Relaxed point defects in Zr7N8 (P-1)

Each is one defect in a periodic cell, named by the atoms that it adds and removes. Nearby atoms may have rearranged, and its site needn't be the most stable one. Unless it was free, the lattice is the bulk crystal's, which may come from another functional.

One interstitial Br atom (BrN40Zr35), relaxed in r2SCAN with the lattice free:
76
Lattice="4.6876 -5.8627 6.2128 7.4728 0.2998 -6.1888 8.3649 5.1939 6.2294" pbc="T T T"
N 8.506 -0.597 -4.317
Zr 9.22 1.447 -3.779
Zr 9.386 -1.245 -2.325
N 4.575 0.795 -1.863
N 10.199 0.794 -1.873
Zr 11.184 2.764 -1.541
N 7.559 -0.69 -1.037
Zr 8.326 1.423 -0.805
N 10.288 -2.124 -0.381
Zr 11.197 -0.056 -0.099
Zr 5.613 -0.035 -0.01
N 7.479 -3.517 0.427
N 13.07 -3.544 0.43
N 6.545 2.014 0.388
N 12.132 1.999 0.431
Zr 8.475 -1.507 0.814
Zr 13.979 -1.505 0.9
Zr 2.931 -1.429 0.86
Zr 13.181 4.085 0.868
N 3.705 0.596 1.032
N 10.241 -4.915 1.093
N 14.867 0.646 1.06
N 9.35 0.569 1.193
Zr 5.637 -2.912 1.616
Zr 11.269 -2.961 1.651
Zr 15.875 2.629 1.657
Zr 10.267 2.653 1.666
N 12.021 -0.818 1.828
N 6.634 -0.899 1.909
Zr 13.051 1.145 2.321
Zr 7.397 1.153 2.347
Zr 8.434 -4.361 2.398
N 15.068 -2.631 2.57
N 3.711 -2.352 2.717
N 8.35 3.18 2.71
N 13.938 3.161 2.745
N 9.351 -2.28 2.765
Zr 10.322 -0.247 3.142
N 12.153 -3.704 3.525
N 6.588 -3.594 3.522
N 11.2 1.834 3.54
N 5.618 1.947 3.503
N 16.809 1.917 3.546
Br 14.499 -0.904 3.554
Zr 7.429 -1.561 3.913
Zr 12.116 3.947 3.904
N 8.409 0.435 4.304
N 13.896 0.747 4.485
Zr 4.643 -3.075 4.601
Zr 10.353 -3.099 4.621
Zr 14.934 2.602 4.648
Zr 9.294 2.528 4.667
N 11.092 -0.949 5.149
N 5.658 -1.058 5.17
N 16.908 -1.079 5.23
N 10.297 4.489 5.177
Zr 7.387 -4.477 5.415
Zr 17.606 1.03 5.42
Zr 6.483 1.077 5.357
Zr 12.043 1.053 5.458
N 8.379 -2.432 5.843
N 7.459 3.117 5.826
N 13.053 3.116 5.866
N 14.08 -2.504 6
Zr 8.377 5.164 6.225
Zr 9.257 -0.398 6.339
Zr 14.95 -0.417 6.355
N 10.232 1.683 6.658
Zr 12.234 -1.793 6.989
N 13.001 0.28 7.324
Zr 9.422 -3.286 7.784
N 10.338 -1.237 8.112
N 15.955 -1.204 8.136
Zr 11.157 0.807 8.581
Zr 11.233 -1.877 10.087
N 12.027 0.147 10.559
